Relaxed structures: P-4m2 Ga2AsP(001) [zincblende (100)] on Pnma CuSbS2(001)

6 cells of Ga2AsP(001) on 4 of CuSbS2(001), with [100] along [010]; the film is strained by +3.0% and −3.7% in the plane and +0.5% along its normal. The learned potential PET-MAD placed the film on the substrate, for up to three pairs of terminations. DFT then relaxed up to 6 Å on each side of the interface, with the rest of the substrate held and the rest of the film rigid, and the same atoms of each slab alone.

The interface (24 As, 32 Cu, 48 Ga, 24 P, 64 S and 32 Sb atoms), relaxed in r2SCAN+rVV10:
224
Lattice="-7.5376 0 0 -3.7688 -12.0849 0 0 0 64" pbc="T T F"
Sb -6.59 -7.59 7.412
Sb -2.821 -7.59 7.412
Sb -6.59 -1.548 7.412
Sb -2.821 -1.548 7.412
S -10.359 -11.304 7.791
S -6.591 -11.304 7.791
S -6.591 -5.261 7.791
S -2.822 -5.261 7.791
Cu -8.473 -10.59 8.859
Cu -4.704 -10.59 8.859
Cu -8.473 -4.547 8.859
Cu -4.704 -4.547 8.859
S -8.476 -8.328 8.989
S -4.707 -8.328 8.989
S -4.707 -2.286 8.989
S -0.938 -2.286 8.989
S -8.484 -11.32 11.024
S -4.715 -11.32 11.024
S -8.484 -5.277 11.024
S -4.715 -5.277 11.024
Cu -8.481 -7.557 11.123
Cu -4.712 -7.557 11.123
Cu -4.712 -1.514 11.123
Cu -0.943 -1.514 11.123
S -6.595 -8.311 12.182
S -2.827 -8.311 12.182
S -6.595 -2.269 12.182
S -2.827 -2.269 12.182
Sb -10.364 -10.715 12.666
Sb -6.595 -10.715 12.666
Sb -6.595 -4.672 12.666
Sb -2.827 -4.672 12.666
Sb -8.48 -7.412 14.499
Sb -4.711 -7.412 14.499
Sb -4.711 -1.37 14.499
Sb -0.942 -1.37 14.499
S -8.48 -9.816 14.983
S -4.711 -9.816 14.983
S -8.48 -3.773 14.983
S -4.711 -3.773 14.983
Cu -10.364 -10.57 16.067
Cu -6.595 -10.57 16.067
Cu -6.595 -4.528 16.067
Cu -2.827 -4.528 16.067
S -6.595 -6.801 16.153
S -2.827 -6.801 16.153
S -6.595 -0.758 16.153
S -2.827 -0.758 16.153
S -10.364 -9.822 18.22
S -6.595 -9.822 18.22
S -6.595 -3.78 18.22
S -2.827 -3.78 18.22
Cu -6.595 -7.549 18.306
Cu -2.827 -7.549 18.306
Cu -6.595 -1.506 18.306
Cu -2.827 -1.506 18.306
S -8.48 -6.795 19.39
S -4.711 -6.795 19.39
S -4.711 -0.752 19.39
S -0.942 -0.752 19.39
Sb -8.48 -10.434 19.874
Sb -4.711 -10.434 19.874
Sb -8.48 -4.391 19.874
Sb -4.711 -4.391 19.874
Sb -6.595 -7.694 21.707
Sb -2.827 -7.694 21.707
Sb -6.595 -1.651 21.707
Sb -2.827 -1.651 21.707
S -10.364 -11.333 22.191
S -6.595 -11.333 22.191
S -6.595 -5.29 22.191
S -2.827 -5.29 22.191
Cu -8.48 -10.579 23.274
Cu -4.711 -10.579 23.274
Cu -8.48 -4.536 23.274
Cu -4.711 -4.536 23.274
S -8.48 -8.305 23.361
S -4.711 -8.305 23.361
S -4.711 -2.263 23.361
S -0.942 -2.263 23.361
S -8.48 -11.327 25.427
S -4.711 -11.327 25.427
S -8.48 -5.284 25.427
S -4.711 -5.284 25.427
Cu -8.48 -7.557 25.514
Cu -4.711 -7.557 25.514
Cu -4.711 -1.515 25.514
Cu -0.942 -1.515 25.514
S -6.595 -8.311 26.597
S -2.827 -8.311 26.597
S -6.595 -2.269 26.597
S -2.827 -2.269 26.597
Sb -10.364 -10.715 27.081
Sb -6.595 -10.715 27.081
Sb -6.595 -4.672 27.081
Sb -2.827 -4.672 27.081
Sb -8.48 -7.412 28.914
Sb -4.711 -7.412 28.914
Sb -4.711 -1.37 28.914
Sb -0.942 -1.37 28.914
S -8.48 -9.816 29.399
S -4.711 -9.816 29.399
S -8.48 -3.773 29.399
S -4.711 -3.773 29.399
Cu -6.592 -4.571 30.393
Cu -2.83 -4.572 30.392
Cu -10.352 -10.522 30.546
Cu -6.607 -10.52 30.549
S -6.554 -6.824 30.569
S -2.867 -6.825 30.571
S -6.614 -0.73 30.605
S -2.808 -0.728 30.605
S -6.511 -3.785 32.501
S -2.917 -3.783 32.499
S -10.564 -9.838 32.692
S -6.403 -9.832 32.695
Cu -6.389 -7.557 32.767
Cu -3.026 -7.563 32.767
Cu -6.657 -1.541 32.795
Cu -2.762 -1.54 32.794
S -8.477 -6.965 33.521
Sb -8.484 -4.637 33.593
S -4.71 -0.668 33.69
Sb -8.484 -10.052 33.869
S -4.709 -6.525 33.988
S -0.942 -1.345 34.248
Sb -4.713 -3.952 34.695
Sb -4.713 -11.229 35.354
Ga -8.482 -11.969 35.824
Ga -8.482 -3.275 35.8
Ga -4.712 -7.633 36.011
P -6.869 -7.853 36.732
P -2.555 -7.852 36.733
P -6.479 -3.79 36.838
P -2.948 -3.79 36.838
P -10.412 -11.795 37.063
P -6.551 -11.795 37.063
Ga -6.631 -5.898 38.114
Ga -2.793 -5.898 38.115
Ga -10.347 -9.636 38.25
Ga -6.616 -9.636 38.249
Ga -6.57 -1.84 38.228
Ga -2.856 -1.84 38.228
As -4.713 -5.788 39.611
As -8.481 -9.802 39.742
As -4.713 -9.796 39.71
As -8.481 -5.792 39.666
As -0.944 -1.799 39.69
As -4.713 -1.745 39.734
Ga -8.481 -11.807 41.1
Ga -4.712 -11.826 41.067
Ga -8.481 -7.781 41.089
Ga -4.712 -7.77 41.07
Ga -8.481 -3.804 41.082
Ga -4.712 -3.811 41.066
P -10.365 -11.829 42.474
P -6.597 -11.829 42.474
P -6.597 -7.801 42.474
P -2.828 -7.801 42.474
P -6.597 -3.772 42.474
P -2.828 -3.772 42.474
Ga -10.367 -9.815 43.776
Ga -6.599 -9.815 43.776
Ga -6.599 -5.787 43.776
Ga -2.83 -5.787 43.776
Ga -6.599 -1.759 43.776
Ga -2.83 -1.759 43.776
As -8.483 -9.814 45.267
As -4.714 -9.814 45.267
As -8.483 -5.786 45.267
As -4.714 -5.786 45.267
As -4.714 -1.758 45.267
As -0.945 -1.758 45.267
Ga -8.481 -11.828 46.665
Ga -4.712 -11.828 46.665
Ga -8.481 -7.8 46.665
Ga -4.712 -7.8 46.665
Ga -8.481 -3.771 46.665
Ga -4.712 -3.771 46.665
P -10.365 -11.829 48.061
P -6.597 -11.829 48.061
P -6.597 -7.801 48.061
P -2.828 -7.801 48.061
P -6.597 -3.772 48.061
P -2.828 -3.772 48.061
Ga -10.367 -9.815 49.363
Ga -6.599 -9.815 49.363
Ga -6.599 -5.787 49.363
Ga -2.83 -5.787 49.363
Ga -6.599 -1.759 49.363
Ga -2.83 -1.759 49.363
As -8.483 -9.814 50.855
As -4.714 -9.814 50.855
As -8.483 -5.786 50.855
As -4.714 -5.786 50.855
As -4.714 -1.758 50.855
As -0.945 -1.758 50.855
Ga -8.481 -11.828 52.252
Ga -4.712 -11.828 52.252
Ga -8.481 -7.8 52.252
Ga -4.712 -7.8 52.252
Ga -8.481 -3.771 52.252
Ga -4.712 -3.771 52.252
P -10.37 -11.829 53.641
P -6.594 -11.831 53.641
P -6.601 -7.801 53.641
P -2.825 -7.803 53.641
P -6.594 -3.774 53.641
P -2.832 -3.773 53.641
Ga -10.368 -9.816 54.977
Ga -6.598 -9.815 54.975
Ga -6.599 -5.787 54.977
Ga -2.829 -5.787 54.975
Ga -6.598 -1.759 54.975
Ga -2.83 -1.759 54.977
Ga -4.713 -11.829 56.616
As -8.48 -10.094 56.555
As -4.715 -9.534 56.559
Ga -8.482 -7.8 56.616
As -4.712 -6.066 56.555
As -8.483 -5.506 56.559
Ga -4.713 -3.772 56.616
As -0.943 -2.038 56.555
As -4.715 -1.478 56.559

The strained slab of P-4m2 Ga2AsP(001) [zincblende (100)] alone (24 As, 48 Ga and 24 P atoms), relaxed in r2SCAN+rVV10:
96
Lattice="-7.5376 0 0 -3.7688 -12.0849 0 0 0 33.6" pbc="T T F"
Ga -8.482 -11.808 6.758
Ga -4.713 -7.78 6.758
Ga -8.482 -3.751 6.758
P -10.661 -11.808 6.959
P -6.303 -11.808 6.958
P -6.892 -7.779 6.959
P -2.534 -7.779 6.958
P -6.303 -3.751 6.958
P -3.124 -3.751 6.959
Ga -10.366 -9.793 8.354
Ga -6.598 -9.794 8.354
Ga -6.598 -5.765 8.354
Ga -2.829 -5.765 8.354
Ga -6.598 -1.737 8.354
Ga -2.829 -1.737 8.354
As -8.482 -9.798 9.864
As -4.713 -9.79 9.865
As -8.482 -5.762 9.864
As -4.713 -5.77 9.864
As -4.713 -1.734 9.864
As -0.944 -1.741 9.864
Ga -4.712 -11.809 11.246
Ga -8.481 -7.78 11.246
Ga -4.712 -3.752 11.246
Ga -8.481 -11.809 11.251
Ga -4.712 -7.78 11.251
Ga -8.481 -3.752 11.251
P -10.365 -11.81 12.643
P -6.596 -11.81 12.643
P -6.596 -7.782 12.643
P -2.828 -7.782 12.643
P -6.596 -3.754 12.643
P -2.828 -3.754 12.643
Ga -10.367 -9.797 13.945
Ga -6.598 -9.797 13.945
Ga -6.598 -5.768 13.945
Ga -2.83 -5.768 13.945
Ga -6.598 -1.74 13.945
Ga -2.83 -1.74 13.945
As -8.483 -9.795 15.437
As -4.714 -9.795 15.437
As -8.483 -5.767 15.437
As -4.714 -5.767 15.437
As -4.714 -1.739 15.437
As -0.945 -1.739 15.437
Ga -8.481 -11.809 16.834
Ga -4.712 -11.809 16.834
Ga -8.481 -7.781 16.834
Ga -4.712 -7.781 16.834
Ga -8.481 -3.753 16.834
Ga -4.712 -3.753 16.834
P -10.365 -11.81 18.231
P -6.596 -11.81 18.231
P -6.596 -7.782 18.231
P -2.828 -7.782 18.231
P -6.596 -3.754 18.231
P -2.828 -3.754 18.231
Ga -10.367 -9.797 19.532
Ga -6.598 -9.797 19.532
Ga -6.598 -5.768 19.532
Ga -2.83 -5.768 19.532
Ga -6.598 -1.74 19.532
Ga -2.83 -1.74 19.532
As -8.483 -9.795 21.024
As -4.714 -9.795 21.024
As -8.483 -5.767 21.024
As -4.714 -5.767 21.024
As -4.714 -1.739 21.024
As -0.945 -1.739 21.024
Ga -8.481 -11.809 22.422
Ga -4.712 -11.809 22.422
Ga -8.481 -7.781 22.422
Ga -4.712 -7.781 22.422
Ga -8.481 -3.753 22.422
Ga -4.712 -3.753 22.422
P -10.37 -11.811 23.81
P -6.594 -11.812 23.81
P -6.601 -7.782 23.81
P -2.825 -7.784 23.81
P -6.594 -3.756 23.81
P -2.832 -3.754 23.81
Ga -10.368 -9.797 25.146
Ga -6.598 -9.797 25.145
Ga -6.599 -5.769 25.146
Ga -2.829 -5.768 25.145
Ga -6.598 -1.74 25.145
Ga -2.83 -1.74 25.146
As -8.48 -10.076 26.724
As -4.714 -9.516 26.728
As -4.711 -6.047 26.724
As -8.483 -5.487 26.728
As -0.943 -2.019 26.724
As -4.714 -1.459 26.728
Ga -4.713 -11.81 26.785
Ga -8.482 -7.782 26.785
Ga -4.713 -3.753 26.785

The interface (24 As, 32 Cu, 48 Ga, 24 P, 64 S and 32 Sb atoms), relaxed in r2SCAN+rVV10:
224
Lattice="-7.5376 0 0 -3.7688 -12.0849 0 0 0 64" pbc="T T F"
Sb -6.59 -7.59 7.358
Sb -2.821 -7.59 7.358
Sb -6.59 -1.548 7.358
Sb -2.821 -1.548 7.358
S -10.359 -11.304 7.737
S -6.591 -11.304 7.737
S -6.591 -5.261 7.737
S -2.822 -5.261 7.737
Cu -8.473 -10.59 8.805
Cu -4.704 -10.59 8.805
Cu -8.473 -4.547 8.805
Cu -4.704 -4.547 8.805
S -8.476 -8.328 8.935
S -4.707 -8.328 8.935
S -4.707 -2.286 8.935
S -0.938 -2.286 8.935
S -8.484 -11.32 10.971
S -4.715 -11.32 10.971
S -8.484 -5.277 10.971
S -4.715 -5.277 10.971
Cu -8.481 -7.557 11.07
Cu -4.712 -7.557 11.07
Cu -4.712 -1.514 11.07
Cu -0.943 -1.514 11.07
S -6.595 -8.311 12.129
S -2.827 -8.311 12.129
S -6.595 -2.269 12.129
S -2.827 -2.269 12.129
Sb -10.364 -10.715 12.613
Sb -6.595 -10.715 12.613
Sb -6.595 -4.672 12.613
Sb -2.827 -4.672 12.613
Sb -8.48 -7.412 14.446
Sb -4.711 -7.412 14.446
Sb -4.711 -1.37 14.446
Sb -0.942 -1.37 14.446
S -8.48 -9.816 14.93
S -4.711 -9.816 14.93
S -8.48 -3.773 14.93
S -4.711 -3.773 14.93
Cu -10.364 -10.57 16.014
Cu -6.595 -10.57 16.014
Cu -6.595 -4.528 16.014
Cu -2.827 -4.528 16.014
S -6.595 -6.801 16.1
S -2.827 -6.801 16.1
S -6.595 -0.758 16.1
S -2.827 -0.758 16.1
S -10.364 -9.822 18.166
S -6.595 -9.822 18.166
S -6.595 -3.78 18.166
S -2.827 -3.78 18.166
Cu -6.595 -7.549 18.253
Cu -2.827 -7.549 18.253
Cu -6.595 -1.506 18.253
Cu -2.827 -1.506 18.253
S -8.48 -6.795 19.336
S -4.711 -6.795 19.336
S -4.711 -0.752 19.336
S -0.942 -0.752 19.336
Sb -8.48 -10.434 19.82
Sb -4.711 -10.434 19.82
Sb -8.48 -4.391 19.82
Sb -4.711 -4.391 19.82
Sb -6.595 -7.694 21.654
Sb -2.827 -7.694 21.654
Sb -6.595 -1.651 21.654
Sb -2.827 -1.651 21.654
S -10.364 -11.333 22.138
S -6.595 -11.333 22.138
S -6.595 -5.29 22.138
S -2.827 -5.29 22.138
Cu -8.48 -10.579 23.221
Cu -4.711 -10.579 23.221
Cu -8.48 -4.536 23.221
Cu -4.711 -4.536 23.221
S -8.48 -8.305 23.308
S -4.711 -8.305 23.308
S -4.711 -2.263 23.308
S -0.942 -2.263 23.308
S -8.48 -11.327 25.374
S -4.711 -11.327 25.374
S -8.48 -5.284 25.374
S -4.711 -5.284 25.374
Cu -8.48 -7.557 25.46
Cu -4.711 -7.557 25.46
Cu -4.711 -1.515 25.46
Cu -0.942 -1.515 25.46
S -6.595 -8.311 26.544
S -2.827 -8.311 26.544
S -6.595 -2.269 26.544
S -2.827 -2.269 26.544
Sb -10.364 -10.715 27.028
Sb -6.595 -10.715 27.028
Sb -6.595 -4.672 27.028
Sb -2.827 -4.672 27.028
Sb -8.48 -7.412 28.861
Sb -4.711 -7.412 28.861
Sb -4.711 -1.37 28.861
Sb -0.942 -1.37 28.861
S -8.48 -9.816 29.345
S -4.711 -9.816 29.345
S -8.48 -3.773 29.345
S -4.711 -3.773 29.345
Cu -6.591 -4.556 30.369
Cu -2.831 -4.557 30.368
Cu -10.35 -10.531 30.476
Cu -6.61 -10.53 30.478
S -6.561 -6.815 30.51
S -2.86 -6.815 30.512
S -6.61 -0.732 30.551
S -2.811 -0.731 30.551
S -6.565 -3.724 32.46
S -2.859 -3.724 32.459
S -10.536 -9.847 32.622
S -6.429 -9.843 32.624
Cu -6.443 -7.577 32.68
Cu -2.973 -7.581 32.681
Cu -6.666 -1.471 32.763
Cu -2.752 -1.471 32.763
S -8.478 -6.914 33.473
Sb -8.482 -4.596 33.739
S -4.71 -0.668 33.706
Sb -8.483 -10.053 33.838
S -4.71 -6.61 33.849
S -0.942 -1.201 34.199
Sb -4.712 -4.074 34.376
Sb -4.712 -11.045 35.279
Ga -8.48 -11.971 35.849
Ga -0.943 -3 35.903
Ga -4.712 -7.486 36.031
As -6.976 -7.625 36.769
As -2.448 -7.623 36.77
As -6.353 -3.563 36.856
As -3.071 -3.562 36.856
As -10.445 -11.613 37.127
As -6.516 -11.613 37.127
Ga -6.625 -5.649 38.257
Ga -2.799 -5.648 38.258
Ga -10.337 -9.418 38.382
Ga -6.624 -9.419 38.382
Ga -6.586 -1.667 38.402
Ga -2.839 -1.666 38.402
P -4.712 -9.579 39.736
P -8.48 -5.573 39.71
P -4.712 -5.589 39.663
P -8.481 -9.599 39.789
P -0.943 -1.598 39.77
P -4.712 -1.536 39.788
Ga -4.712 -11.608 41.024
Ga -8.481 -7.565 41.039
Ga -4.712 -7.563 41.027
Ga -8.481 -3.606 41.047
Ga -4.712 -3.607 41.023
Ga -8.481 -11.601 41.058
As -10.365 -11.615 42.531
As -6.597 -11.615 42.531
As -6.597 -7.587 42.531
As -2.828 -7.587 42.531
As -6.597 -3.559 42.531
As -2.828 -3.559 42.531
Ga -10.363 -9.601 43.928
Ga -6.594 -9.601 43.928
Ga -6.594 -5.573 43.928
Ga -2.826 -5.573 43.928
Ga -6.594 -1.544 43.928
Ga -2.826 -1.544 43.928
P -8.479 -9.602 45.325
P -4.71 -9.602 45.325
P -8.479 -5.574 45.325
P -4.71 -5.574 45.325
P -4.71 -1.545 45.325
P -0.941 -1.545 45.325
Ga -8.481 -11.617 46.626
Ga -4.712 -11.617 46.626
Ga -8.481 -7.588 46.626
Ga -4.712 -7.588 46.626
Ga -8.481 -3.56 46.626
Ga -4.712 -3.56 46.626
As -10.365 -11.615 48.118
As -6.597 -11.615 48.118
As -6.597 -7.587 48.118
As -2.828 -7.587 48.118
As -6.597 -3.559 48.118
As -2.828 -3.559 48.118
Ga -10.363 -9.601 49.516
Ga -6.594 -9.601 49.516
Ga -6.594 -5.573 49.516
Ga -2.826 -5.573 49.516
Ga -6.594 -1.544 49.516
Ga -2.826 -1.544 49.516
P -8.479 -9.602 50.912
P -4.71 -9.602 50.912
P -8.479 -5.574 50.912
P -4.71 -5.574 50.912
P -4.71 -1.545 50.912
P -0.941 -1.545 50.912
Ga -8.481 -11.617 52.213
Ga -4.712 -11.617 52.213
Ga -8.481 -7.588 52.213
Ga -4.712 -7.588 52.213
Ga -8.481 -3.56 52.213
Ga -4.712 -3.56 52.213
As -10.361 -11.617 53.698
As -6.602 -11.618 53.697
As -6.592 -7.588 53.698
As -2.833 -7.59 53.697
As -6.602 -3.561 53.697
As -2.823 -3.56 53.698
Ga -10.37 -9.602 55.121
Ga -6.601 -9.604 55.119
Ga -6.602 -5.574 55.121
Ga -2.832 -5.575 55.119
Ga -6.601 -1.547 55.119
Ga -2.833 -1.546 55.121
P -8.484 -9.784 56.596
P -4.717 -9.424 56.598
P -4.715 -5.755 56.596
P -8.486 -5.395 56.598
P -0.947 -1.727 56.596
P -4.717 -1.367 56.598
Ga -4.715 -11.617 56.66
Ga -8.484 -7.589 56.66
Ga -4.715 -3.561 56.66

The strained slab of P-4m2 Ga2AsP(001) [zincblende (100)] alone (24 As, 48 Ga and 24 P atoms), relaxed in r2SCAN+rVV10:
96
Lattice="-7.5376 0 0 -3.7688 -12.0849 0 0 0 33.6" pbc="T T F"
Ga -8.479 -11.569 6.771
Ga -4.71 -7.541 6.771
Ga -8.479 -3.513 6.771
As -10.768 -11.569 6.963
As -6.189 -11.569 6.963
As -7 -7.541 6.963
As -2.421 -7.541 6.963
As -6.189 -3.513 6.963
As -3.231 -3.513 6.963
Ga -10.363 -9.555 8.464
Ga -6.595 -9.556 8.464
Ga -6.595 -5.527 8.464
Ga -2.826 -5.527 8.464
Ga -6.595 -1.499 8.464
Ga -2.826 -1.499 8.464
P -8.479 -9.571 9.874
P -4.71 -9.539 9.874
P -8.479 -5.511 9.874
P -4.71 -5.542 9.874
P -4.71 -1.483 9.874
P -0.941 -1.514 9.874
Ga -8.479 -11.569 11.172
Ga -4.71 -11.569 11.157
Ga -8.479 -7.541 11.157
Ga -4.71 -7.541 11.172
Ga -8.479 -3.513 11.172
Ga -4.71 -3.513 11.157
As -10.364 -11.569 12.659
As -6.595 -11.569 12.659
As -6.595 -7.541 12.659
As -2.826 -7.541 12.659
As -6.595 -3.513 12.659
As -2.826 -3.513 12.659
Ga -10.361 -9.555 14.057
Ga -6.593 -9.555 14.057
Ga -6.593 -5.527 14.057
Ga -2.824 -5.527 14.057
Ga -6.593 -1.498 14.057
Ga -2.824 -1.498 14.057
P -8.477 -9.556 15.453
P -4.708 -9.556 15.453
P -8.477 -5.528 15.453
P -4.708 -5.528 15.453
P -4.708 -1.499 15.453
P -0.94 -1.499 15.453
Ga -8.479 -11.571 16.755
Ga -4.711 -11.571 16.755
Ga -8.479 -7.542 16.755
Ga -4.711 -7.542 16.755
Ga -8.479 -3.514 16.755
Ga -4.711 -3.514 16.755
As -10.364 -11.569 18.247
As -6.595 -11.569 18.247
As -6.595 -7.541 18.247
As -2.826 -7.541 18.247
As -6.595 -3.513 18.247
As -2.826 -3.513 18.247
Ga -10.361 -9.555 19.644
Ga -6.593 -9.555 19.644
Ga -6.593 -5.527 19.644
Ga -2.824 -5.527 19.644
Ga -6.593 -1.498 19.644
Ga -2.824 -1.498 19.644
P -8.477 -9.556 21.041
P -4.708 -9.556 21.041
P -8.477 -5.528 21.041
P -4.708 -5.528 21.041
P -4.708 -1.499 21.041
P -0.94 -1.499 21.041
Ga -8.479 -11.571 22.342
Ga -4.711 -11.571 22.342
Ga -8.479 -7.542 22.342
Ga -4.711 -7.542 22.342
Ga -8.479 -3.514 22.342
Ga -4.711 -3.514 22.342
As -10.359 -11.571 23.826
As -6.6 -11.572 23.826
As -6.59 -7.542 23.826
As -2.831 -7.543 23.826
As -6.6 -3.515 23.826
As -2.821 -3.514 23.826
Ga -10.369 -9.556 25.25
Ga -6.599 -9.557 25.247
Ga -6.6 -5.528 25.25
Ga -2.83 -5.529 25.247
Ga -6.599 -1.501 25.247
Ga -2.831 -1.499 25.25
P -8.482 -9.738 26.725
P -4.715 -9.378 26.727
P -4.713 -5.709 26.725
P -8.484 -5.349 26.727
P -0.945 -1.681 26.725
P -4.715 -1.321 26.727
Ga -4.714 -11.571 26.789
Ga -8.482 -7.543 26.789
Ga -4.714 -3.515 26.789

The interface (24 As, 32 Cu, 48 Ga, 24 P, 64 S and 32 Sb atoms), relaxed in r2SCAN+rVV10:
224
Lattice="-7.5376 0 0 -3.7688 -12.0849 0 0 0 64" pbc="T T F"
S -10.365 -9.741 7.439
S -6.596 -9.741 7.439
S -6.596 -3.698 7.439
S -2.828 -3.698 7.439
Cu -6.593 -7.637 8.105
Cu -2.824 -7.637 8.105
Cu -6.593 -1.595 8.105
Cu -2.824 -1.595 8.105
S -8.477 -6.613 8.531
S -4.709 -6.613 8.531
S -4.709 -0.571 8.531
S -0.94 -0.571 8.531
Sb -8.48 -10.276 9.082
Sb -4.711 -10.276 9.082
Sb -8.48 -4.234 9.082
Sb -4.711 -4.234 9.082
Sb -6.598 -7.644 11.064
Sb -2.829 -7.644 11.064
Sb -6.598 -1.601 11.064
Sb -2.829 -1.601 11.064
S -10.364 -11.298 11.524
S -6.596 -11.298 11.524
S -6.596 -5.255 11.524
S -2.827 -5.255 11.524
Cu -8.48 -10.579 12.59
Cu -4.711 -10.579 12.59
Cu -8.48 -4.536 12.59
Cu -4.711 -4.536 12.59
S -8.48 -8.305 12.676
S -4.711 -8.305 12.676
S -4.711 -2.263 12.676
S -0.942 -2.263 12.676
S -8.48 -11.327 14.743
S -4.711 -11.327 14.743
S -8.48 -5.284 14.743
S -4.711 -5.284 14.743
Cu -8.48 -7.557 14.829
Cu -4.711 -7.557 14.829
Cu -4.711 -1.515 14.829
Cu -0.942 -1.515 14.829
S -6.595 -8.311 15.912
S -2.827 -8.311 15.912
S -6.595 -2.269 15.912
S -2.827 -2.269 15.912
Sb -10.364 -10.715 16.397
Sb -6.595 -10.715 16.397
Sb -6.595 -4.672 16.397
Sb -2.827 -4.672 16.397
Sb -8.48 -7.412 18.23
Sb -4.711 -7.412 18.23
Sb -4.711 -1.37 18.23
Sb -0.942 -1.37 18.23
S -8.48 -9.816 18.714
S -4.711 -9.816 18.714
S -8.48 -3.773 18.714
S -4.711 -3.773 18.714
Cu -10.364 -10.57 19.797
Cu -6.595 -10.57 19.797
Cu -6.595 -4.528 19.797
Cu -2.827 -4.528 19.797
S -6.595 -6.801 19.884
S -2.827 -6.801 19.884
S -6.595 -0.758 19.884
S -2.827 -0.758 19.884
S -10.364 -9.822 21.95
S -6.595 -9.822 21.95
Cu -6.595 -7.549 22.037
Cu -2.827 -7.549 22.037
S -6.595 -3.78 21.95
S -2.827 -3.78 21.95
Cu -6.595 -1.506 22.037
Cu -2.827 -1.506 22.037
S -8.48 -6.795 23.12
S -4.711 -6.795 23.12
S -4.711 -0.752 23.12
S -0.942 -0.752 23.12
Sb -8.48 -10.434 23.604
Sb -4.711 -10.434 23.604
Sb -8.48 -4.391 23.604
Sb -4.711 -4.391 23.604
Sb -6.595 -7.694 25.437
Sb -2.827 -7.694 25.437
Sb -6.595 -1.651 25.437
Sb -2.827 -1.651 25.437
S -10.364 -11.333 25.922
S -6.595 -11.333 25.922
S -6.595 -5.29 25.922
S -2.827 -5.29 25.922
Cu -8.48 -10.579 27.005
Cu -4.711 -10.579 27.005
Cu -8.48 -4.536 27.005
Cu -4.711 -4.536 27.005
S -8.48 -8.305 27.091
S -4.711 -8.305 27.091
S -4.711 -2.263 27.091
S -0.942 -2.263 27.091
S -8.48 -11.327 29.158
S -4.711 -11.327 29.158
Cu -8.48 -7.557 29.244
Cu -4.711 -7.557 29.244
S -8.48 -5.284 29.158
S -4.711 -5.284 29.158
Cu -4.711 -1.515 29.244
Cu -0.942 -1.515 29.244
S -6.59 -8.311 30.268
S -2.821 -8.34 30.263
S -2.833 -2.281 30.313
S -6.587 -2.258 30.356
Sb -10.365 -10.752 30.636
Sb -2.835 -4.736 30.685
Sb -6.598 -4.637 31.041
Sb -6.603 -10.593 31.088
Sb -0.987 -1.416 32.423
Sb -8.508 -7.373 32.522
Sb -4.653 -7.412 32.554
Sb -4.635 -1.378 32.581
S -8.389 -3.744 33.092
S -8.314 -9.726 33.214
S -4.889 -9.759 33.295
S -4.934 -3.684 33.328
Cu -10.36 -10.6 33.359
Cu -2.893 -4.605 33.516
S -6.56 -6.522 33.992
S -2.798 -6.787 34.167
S -6.567 -0.761 34.185
S -2.733 -1 34.317
Cu -6.27 -2.902 35.425
Cu -6.37 -11.28 35.586
Ga -2.593 -2.858 35.895
Ga -10.154 -11.148 35.971
Ga -6.455 -7.092 36.285
P -8.064 -3.087 36.768
P -8.125 -11.02 36.901
P -4.636 -11.044 36.92
P -8.609 -7.094 36.892
P -4.289 -7.091 36.881
P -4.605 -3.06 36.88
Ga -0.697 -1.063 38.146
Ga -8.284 -5.09 38.173
Ga -4.497 -5.104 38.207
Ga -4.478 -1.012 38.18
Ga -8.311 -9.011 38.257
Ga -4.505 -9.018 38.252
As -6.403 -9.082 39.719
As -6.397 -5.048 39.685
As -2.611 -5.034 39.697
As -6.369 -1.035 39.676
As -2.583 -1.027 39.668
As -10.174 -9.099 39.75
Ga -10.154 -11.113 41.092
Ga -6.379 -11.1 41.079
Ga -6.385 -7.058 41.083
Ga -2.612 -7.056 41.086
Ga -6.382 -3.048 41.077
Ga -2.614 -3.035 41.081
P -8.267 -11.095 42.479
P -4.498 -11.095 42.479
P -8.267 -7.067 42.479
P -4.498 -7.067 42.479
P -8.267 -3.039 42.479
P -4.498 -3.039 42.479
Ga -8.269 -9.082 43.781
Ga -4.5 -9.082 43.781
Ga -8.269 -5.054 43.781
Ga -4.5 -5.054 43.781
Ga -4.5 -1.025 43.781
Ga -0.732 -1.025 43.781
As -10.154 -9.081 45.273
As -6.385 -9.081 45.273
As -6.385 -5.052 45.273
As -2.616 -5.052 45.273
As -6.385 -1.024 45.273
As -2.616 -1.024 45.273
Ga -10.151 -11.095 46.67
Ga -6.383 -11.095 46.67
Ga -6.383 -7.066 46.67
Ga -2.614 -7.066 46.67
Ga -6.383 -3.038 46.67
Ga -2.614 -3.038 46.67
P -8.267 -11.095 48.067
P -4.498 -11.095 48.067
P -8.267 -7.067 48.067
P -4.498 -7.067 48.067
P -8.267 -3.039 48.067
P -4.498 -3.039 48.067
Ga -8.269 -9.082 49.368
Ga -4.5 -9.082 49.368
Ga -8.269 -5.054 49.368
Ga -4.5 -5.054 49.368
Ga -4.5 -1.025 49.368
Ga -0.732 -1.025 49.368
As -10.154 -9.081 50.86
As -6.385 -9.081 50.86
As -6.385 -5.052 50.86
As -2.616 -5.052 50.86
As -6.385 -1.024 50.86
As -2.616 -1.024 50.86
Ga -10.151 -11.095 52.258
Ga -6.383 -11.095 52.258
Ga -6.383 -7.066 52.258
Ga -2.614 -7.066 52.258
Ga -6.383 -3.038 52.258
Ga -2.614 -3.038 52.258
P -8.265 -11.098 53.646
P -4.503 -11.096 53.646
P -8.272 -7.068 53.646
P -4.496 -7.069 53.646
P -8.265 -3.041 53.646
P -4.503 -3.039 53.646
Ga -8.268 -9.082 54.98
Ga -4.501 -9.082 54.982
Ga -8.27 -5.054 54.982
Ga -4.5 -5.054 54.98
Ga -4.501 -1.026 54.982
Ga -0.731 -1.025 54.98
Ga -6.384 -11.095 56.621
As -10.151 -9.361 56.56
As -6.385 -8.801 56.564
Ga -2.615 -7.067 56.621
As -6.382 -5.333 56.56
As -2.616 -4.773 56.564
Ga -6.384 -3.039 56.621
As -2.613 -1.304 56.56
As -6.385 -0.745 56.564
